Relaxed surfaces of RuInY2 (Fm-3m)

Miller indices refer to the conventional cell with roughly a = 7.2 Å. A slab's termination, or an adsorbate's site, needn't be the most stable one. Unless it was free, the lattice is the bulk crystal's, which may come from another functional.

A (110) slab with Y2 beyond the crystal's formula (5 In, 5 Ru and 12 Y atoms), relaxed in r2SCAN:
22
Lattice="5.0558 0 0 0 7.15 0 0 0 30.4674" pbc="T T F"
Y 2.528 4.46 8.245
In 2.528 0.246 9.56
Y 0 2.07 9.911
Y 0 5.642 10.397
Ru 2.528 3.591 10.495
Y 2.528 1.666 12.578
In 0 3.507 12.641
Ru 0 0.019 12.793
Y 2.528 5.386 12.757
In 2.528 0 15.234
Y 0 1.807 15.224
Ru 2.528 3.575 15.234
Y 0 5.343 15.243
Y 2.528 1.764 17.711
Ru 0 7.131 17.674
In 0 3.643 17.826
Y 2.528 5.484 17.89
Ru 2.528 3.559 19.972
Y 0 1.508 20.07
Y 0 5.08 20.556
In 2.528 6.904 20.907
Y 2.528 2.69 22.223

A (110) slab (12 In, 12 Ru and 24 Y atoms), relaxed in r2SCAN:
48
Lattice="7.15 0 0 0 10.1116 0 0 0 27.9395" pbc="T T F"
In 2.564 4.925 6.946
In 4.59 9.981 6.944
Y 1.933 1.803 7.511
Y 5.22 6.859 7.51
Y 5.198 3.021 7.649
Y 1.956 8.076 7.65
Ru 7.085 0.056 8.198
Ru 0.068 5.112 8.198
In 0.123 2.57 9.858
In 7.029 7.625 9.858
Y 5.174 0.089 10.071
Ru 3.485 2.543 10.084
Y 1.978 5.145 10.073
Ru 3.667 7.599 10.083
Y 5.443 5.048 10.392
Y 1.708 10.103 10.392
Y 5.37 2.524 12.608
Y 1.779 2.602 12.617
Y 1.781 7.58 12.609
Y 5.372 7.658 12.615
Ru 0.014 0.032 12.882
In 3.574 0.037 12.859
In 3.577 5.094 12.861
Ru 7.137 5.086 12.882
Ru 3.58 2.566 15.058
In 7.141 2.577 15.082
In 0.007 7.633 15.082
Ru 3.57 7.622 15.058
Y 1.809 0.007 15.331
Y 5.367 0.077 15.324
Y 1.782 5.133 15.325
Y 5.341 5.063 15.333
Y 1.868 2.521 17.546
Y 5.28 7.577 17.545
Ru 7.073 0.022 17.853
Y 5.553 2.619 17.873
Ru 0.076 5.077 17.855
Y 1.595 7.675 17.871
In 3.694 0.043 18.078
In 3.454 5.098 18.08
Ru 3.639 2.59 19.742
Ru 3.509 7.647 19.741
Y 1.628 0.499 20.296
Y 5.519 5.557 20.298
Y 1.628 4.335 20.416
Y 5.519 9.393 20.414
In 6.129 2.396 21.002
In 1.016 7.45 20.998

A (110) slab with Ru2Y8 beyond the crystal's formula (6 In, 8 Ru and 20 Y atoms), relaxed in r2SCAN:
34
Lattice="8.7569 0 0 2.919 8.2561 0 0 0 27.9395" pbc="T T F"
Y 4.831 0.312 8.215
Y 9.764 3.816 8.215
In 7.297 2.064 9.544
Y 1.547 0.883 10.199
Y 4.291 3.245 10.199
Y 7.187 5.296 10.188
Y 10.327 7.088 10.188
Ru 4.459 0.05 10.583
Ru 10.135 4.078 10.583
In 2.919 2.064 12.623
Ru 5.808 4.159 12.638
In 8.757 6.192 12.607
Ru 2.949 8.225 12.638
Y 5.936 1.097 12.677
Y 8.659 3.031 12.677
Y 2.999 5.222 12.698
Y 5.757 7.162 12.698
Y 7.378 5.222 15.241
Y 10.136 7.162 15.241
Y 1.557 1.097 15.263
In 7.297 2.064 15.316
Y 4.28 3.031 15.263
Ru 10.186 4.159 15.302
In 4.378 6.192 15.332
Ru 7.328 8.225 15.302
Ru 0.081 0.05 17.357
Ru 5.757 4.078 17.357
Y 5.926 0.883 17.741
Y 8.669 3.245 17.741
Y 2.808 5.296 17.752
Y 5.949 7.088 17.752
In 2.919 2.064 18.395
Y 0.453 0.312 19.724
Y 5.385 3.816 19.724

A (110) slab with In4Y4 beyond the crystal's formula (12 In, 8 Ru and 20 Y atoms), relaxed in r2SCAN:
40
Lattice="7.15 0 0 0 10.1116 0 0 0 25.4116" pbc="T T F"
In 0 0 7.248
In 3.575 0 7.521
Y 1.74 2.666 7.556
Y 5.41 2.666 7.556
In 3.575 5.056 7.591
Y 1.74 7.446 7.556
Y 5.41 7.446 7.556
Ru 0 5.056 8.158
Ru 3.575 2.468 10.014
Ru 3.575 7.643 10.014
In 0 2.554 10.127
In 0 7.558 10.127
Y 1.834 0 10.168
Y 5.316 0 10.168
Y 1.798 5.056 10.229
Y 5.352 5.056 10.229
Ru 0 0 12.706
In 3.575 0 12.706
Y 1.771 2.513 12.706
Y 5.379 2.513 12.706
Ru 0 5.056 12.706
In 3.575 5.056 12.706
Y 1.771 7.598 12.706
Y 5.379 7.598 12.706
Y 1.834 0 15.244
Y 5.316 0 15.244
Y 1.798 5.056 15.182
Y 5.352 5.056 15.182
In 0 2.554 15.284
In 0 7.558 15.284
Ru 3.575 2.468 15.397
Ru 3.575 7.643 15.397
Ru 0 5.056 17.254
In 3.575 5.056 17.821
In 3.575 0 17.891
Y 1.74 2.666 17.856
Y 5.41 2.666 17.856
Y 1.74 7.446 17.856
Y 5.41 7.446 17.856
In 0 0 18.164

A (110) slab with In2Y6 beyond the crystal's formula (10 In, 8 Ru and 22 Y atoms), relaxed in r2SCAN:
40
Lattice="5.0558 0 0 0 14.3 0 0 0 30.4674" pbc="T T F"
Y 2.528 4.351 8.042
In 2.528 0.461 9.411
In 2.528 7.147 9.601
Y 0 2.203 9.716
Y 0 5.479 10.31
Y 0 8.802 10.31
Ru 2.528 3.656 10.373
Y 0 13.211 10.532
Y 2.528 1.573 12.44
In 0 3.439 12.594
In 0 10.764 12.62
Y 2.528 5.359 12.73
Ru 0 7.231 12.686
Y 2.528 8.827 12.669
Y 2.528 12.478 12.817
Ru 0 14.237 12.928
In 2.528 0 15.234
Y 0 1.82 15.164
Y 0 5.308 15.232
In 2.528 7.15 15.234
Y 0 8.992 15.235
Ru 2.528 10.698 15.215
Ru 2.528 3.602 15.253
Y 0 12.48 15.304
Ru 0 0.063 17.539
Y 2.528 1.822 17.65
Y 2.528 8.941 17.737
In 0 3.536 17.847
Y 2.528 5.473 17.798
Ru 0 7.069 17.781
In 0 10.861 17.874
Y 2.528 12.727 18.028
Y 0 1.089 19.935
Ru 2.528 10.644 20.095
Y 0 5.498 20.158
Y 0 8.821 20.157
Y 0 12.097 20.751
In 2.528 7.153 20.866
In 2.528 13.839 21.057
Y 2.528 9.949 22.425

A (110) slab with In4Y4 beyond the crystal's formula (8 In, 4 Ru and 12 Y atoms), relaxed in r2SCAN:
24
Lattice="5.0558 0 0 0 7.15 0 0 0 27.9395" pbc="T T F"
In 0 0 7.438
In 0 3.575 7.435
Y 2.528 1.848 7.568
Y 2.528 5.302 7.568
Ru 2.528 3.575 9.946
In 2.528 0 10.105
Y 0 1.877 10.236
Y 0 5.273 10.236
Y 2.528 1.803 12.639
Y 2.528 5.347 12.639
Ru 0 0 12.719
In 0 3.575 12.88
In 2.528 0 15.06
Ru 2.528 3.575 15.221
Y 0 1.772 15.3
Y 0 5.378 15.3
Y 2.528 1.698 17.704
Y 2.528 5.452 17.704
In 0 3.575 17.835
Ru 0 0 17.994
Y 0 1.727 20.371
Y 0 5.423 20.371
In 2.528 0 20.505
In 2.528 3.575 20.502
